Relaxed structures from a DFT study of an interstitial O2 molecule in amorphous In-Ga-Zn oxide (In:Ga:Zn = 3:2:1)

They can include metastable forms and reference structures, such as a clean host or a free molecule. Learned potentials proposed many of the starting structures, and made any amorphous part.

A periodic cell (Ga24In36O104Zn12, charge -2), relaxed in HSE06:
176
Lattice="13.0886 0 0 0 13.0886 0 0 0 13.0886" pbc="T T T"
O 2.802 0.659 0.063
O 8.299 9.949 0.063
O 5.165 2.962 0.195
O 3.024 10.756 0.324
O 3.755 5.4 0.394
Ga 7.59 8.288 0.385
O 10.622 0.364 0.498
In 12.649 7.36 0.515
O 3.277 8.154 0.686
O 10.79 8.306 0.808
O 0.101 1.18 0.945
O 11.692 5.372 1.054
In 7.042 11.518 1.099
O 8.101 4.781 1.24
O 0.486 9.188 1.224
O 5.591 0.105 1.4
Ga 1.843 1.542 1.359
Ga 8.405 2.892 1.364
O 10.221 3.082 1.41
Zn 4.668 6.893 1.414
O 5.556 10.143 1.388
In 3.697 12.249 1.571
In 0.716 4.76 1.73
Zn 11.544 1.782 1.83
O 2.16 3.303 1.825
In 4.235 3.886 1.772
O 10.972 10.842 1.789
O 7.864 7.607 2.112
Zn 2.155 8.458 2.219
Zn 10.147 12.477 2.307
O 5.536 5.449 2.435
O 0.773 6.693 2.465
Ga 7.296 5.867 2.55
O 8.337 11.865 2.647
O 2.695 0.639 2.701
In 9.878 8.168 2.699
In 10.618 4.536 2.78
In 12.64 10.161 2.83
O 7.696 2.235 2.897
Zn 5.979 1.272 2.999
O 12.517 3.639 3.013
Zn 4.948 9.646 3.128
O 4.087 7.911 3.201
O 11.334 0.593 3.339
O 3.713 11.137 3.349
O 4.658 2.716 3.549
O 10.13 6.297 3.568
O 1.241 9.114 3.818
O 0.528 11.758 3.781
O 11.268 9.075 3.968
Ga 12.87 0.249 4.216
O 7.433 5.328 4.31
O 6.315 10.413 4.32
O 6.041 12.956 4.276
Ga 7.665 11.975 4.374
O 9.793 3.5 4.511
In 0.783 7.073 4.489
In 3.086 1.506 4.563
O 0.928 1.689 4.59
Ga 0.222 3.393 4.632
Ga 8.468 2.151 4.675
O 1.25 4.883 4.831
O 8.761 8.297 4.767
In 2.205 10.787 4.762
O 8.851 0.335 4.857
In 5.792 4.09 4.876
O 4.075 5.292 4.907
Ga 4.041 7.171 4.861
Ga 4.963 11.694 5.196
In 8.944 6.277 5.349
O 6.823 2.41 5.5
O 3.296 12.745 5.514
In 7.013 9.029 5.626
O 2.447 7.422 5.71
In 10.249 9.549 5.697
O 5.56 7.487 5.829
O 3.995 10.187 5.848
O 8.517 10.886 5.768
O 12.313 0.156 6.024
Ga 2.721 4.637 5.954
O 2.975 2.823 6.239
O 12.351 3.245 6.194
O 12.872 7.409 6.217
Ga 10.553 3.62 6.261
In 10.218 0.021 6.355
O 10.439 5.445 6.5
O 1.029 10.466 6.528
Zn 6.08 1.06 6.711
O 9.552 2.168 6.701
O 11.148 11.095 6.683
O 6.064 12.226 6.747
O 5.9 4.601 7
O 7.894 6.914 7.109
Ga 6.144 6.396 7.228
In 1.334 8.543 7.247
Ga 12.874 11.664 7.159
In 0.114 1.647 7.302
Ga 11.536 6.751 7.293
O 10.436 8.251 7.396
Zn 3.072 12.519 7.448
O 6.616 9.462 7.619
Zn 4.554 9.595 7.606
O 2.481 5.221 7.661
In 7.707 11.379 7.771
O 1.145 12.904 7.834
O 4.287 0.942 7.945
O 9.19 12.943 8.131
O 6.76 1.809 8.42
O 3.043 8.456 8.426
Zn 0.741 4.829 8.512
O 11.686 1.102 8.575
In 3.101 2.516 8.624
O 1.04 2.929 8.648
Ga 6.203 3.589 8.566
In 8.825 2.053 8.701
O 12.277 5.911 8.712
In 8.195 8.255 8.704
O 3.948 11.223 8.688
O 5.48 6.889 8.841
O 12.987 8.645 8.821
O 9.127 10.131 8.872
O 10.46 3.639 8.984
In 3.396 6.467 9.019
In 11.154 9.629 8.976
O 12.241 11.469 9.043
O 7.861 4.04 9.2
O 4.603 3.763 9.453
In 5.245 12.968 9.506
O 7.011 11.991 9.615
Ga 9.371 4.89 9.74
O 9.391 6.73 9.745
In 10.576 12.639 9.729
O 2.468 0.822 10.036
In 0.846 12.601 9.961
In 11.632 2.382 10.21
O 1.513 5.821 10.179
In 13.018 7.2 10.272
Ga 3.471 10.377 10.268
O 9.742 1.355 10.527
O 7.328 8.731 10.55
O 1.753 10.889 10.668
O 4.014 6.215 10.974
In 5.782 7.396 10.958
O 10.842 9.013 11.035
O 12.499 0.562 11.098
O 4.996 1.275 11.066
In 7.757 10.818 11.13
O 3.971 8.888 11.218
O 4.658 11.581 11.212
Ga 9.977 7.448 11.378
O 9.796 11.598 11.365
O 2.769 3.245 11.514
Zn 1.183 4.279 11.493
Ga 3.205 1.449 11.577
O 12.413 3.637 11.623
O 6.501 5.364 11.591
In 4.645 4.289 11.693
O 9.566 4.595 11.667
O 11.582 6.514 11.701
O 0.868 8.139 11.919
O 5.613 10.826 11.977
Zn 9.164 0.637 12.293
In 2.574 6.85 12.311
Ga 11.265 4.804 12.441
Ga 8.031 5.248 12.516
O 8.624 7.036 12.543
O 7.528 12.637 12.507
In 1.222 10.155 12.568
O 12.593 11.326 12.603
In 6.162 1.19 12.75
Ga 12.294 0.022 12.858
O 7.973 2.197 12.87
In 10.662 10.288 12.866
O 0.952 5.64 12.959
Ga 4.481 9.534 13.011
O 5.846 7.902 13.059
